Relaxed structures: Fm-3m BaO(100) on R-3m NaYS2(10-14)

2 cells of BaO(100) on 1 of NaYS2(10-14), with [011] along [1-210]; the film is strained by +2.4% and +1.5% in the plane and −1.0% along its normal. The learned potential PET-MAD placed the film on the substrate, for up to three pairs of terminations. DFT then relaxed up to 6 Å on each side of the interface, with the rest of the substrate held and the rest of the film rigid, and the same atoms of each slab alone.

The interface (14 Ba, 7 Na, 14 O, 14 S and 7 Y atoms), relaxed in r2SCAN+rVV10:
56
Lattice="3.9587 0 0 0 7.9919 0 0 0 50.4" pbc="T T F"
S 1.982 6.346 7.021
Na 0.003 4.247 7.142
S 1.98 2.053 7.219
Y 0.002 0.126 7.305
S 0 0.292 9.945
Na 1.978 6.169 9.939
Y 1.979 2.21 9.95
S 3.958 4.085 10.04
S 1.979 2.248 12.711
Na 0 0.148 12.782
Y 0 4.144 12.782
S 1.979 6.041 12.852
S 0 4.208 15.523
Na 1.979 2.109 15.594
Y 1.979 6.105 15.594
S 0 0.01 15.665
S 1.979 6.169 18.335
Y 0 0.074 18.406
Na 0 4.07 18.406
S 1.979 1.971 18.477
S 0 0.139 21.127
Y 1.979 2.059 21.208
Na 1.978 5.98 21.209
S 3.958 3.898 21.376
Na 3.957 7.882 23.872
S 1.978 2.019 23.986
S 1.978 5.849 24.045
Y 3.958 3.983 24.268
O 3.955 3.912 26.499
Ba 1.995 1.866 26.982
Ba 1.98 6.061 27.007
O 0 7.941 27.262
O 1.988 2.026 29.771
Ba 3.955 3.954 29.769
O 1.983 5.866 29.787
Ba 0.013 7.957 29.792
Ba 1.983 1.956 32.494
O 0.004 3.954 32.494
Ba 1.983 5.952 32.494
O 0.004 7.95 32.494
O 1.983 1.956 35.224
Ba 0.004 3.954 35.224
O 1.983 5.952 35.224
Ba 0.004 7.95 35.224
Ba 1.983 1.956 37.955
O 0.004 3.954 37.955
Ba 1.983 5.952 37.955
O 0.004 7.95 37.955
Ba 0.008 3.959 40.7
Ba 0.008 7.955 40.7
O 1.971 1.959 40.756
O 1.971 5.955 40.756
O 3.954 3.943 43.265
O 3.954 7.939 43.265
Ba 1.981 1.955 43.386
Ba 1.981 5.951 43.386

The strained slab of Fm-3m BaO(100) alone (14 Ba and 14 O atoms), relaxed in r2SCAN+rVV10:
28
Lattice="3.9587 0 0 0 7.9919 0 0 0 30.24" pbc="T T F"
Ba 1.967 1.943 6.967
Ba 1.97 5.939 6.967
O 3.919 3.95 7.089
O 3.918 7.946 7.088
O 1.974 1.946 9.578
Ba 0.001 3.949 9.649
O 1.976 5.942 9.577
Ba 3.955 7.945 9.65
Ba 1.983 1.956 12.395
O 0.003 3.954 12.395
Ba 1.983 5.952 12.395
O 0.003 7.95 12.395
O 1.983 1.956 15.126
Ba 0.003 3.954 15.126
O 1.983 5.952 15.126
Ba 0.003 7.95 15.126
Ba 1.983 1.956 17.856
O 0.003 3.954 17.856
Ba 1.983 5.952 17.856
O 0.003 7.95 17.856
Ba 0.008 3.958 20.602
Ba 0.008 7.954 20.602
O 1.971 1.958 20.658
O 1.971 5.954 20.658
O 3.954 3.943 23.166
O 3.954 7.939 23.166
Ba 1.981 1.955 23.287
Ba 1.981 5.951 23.287
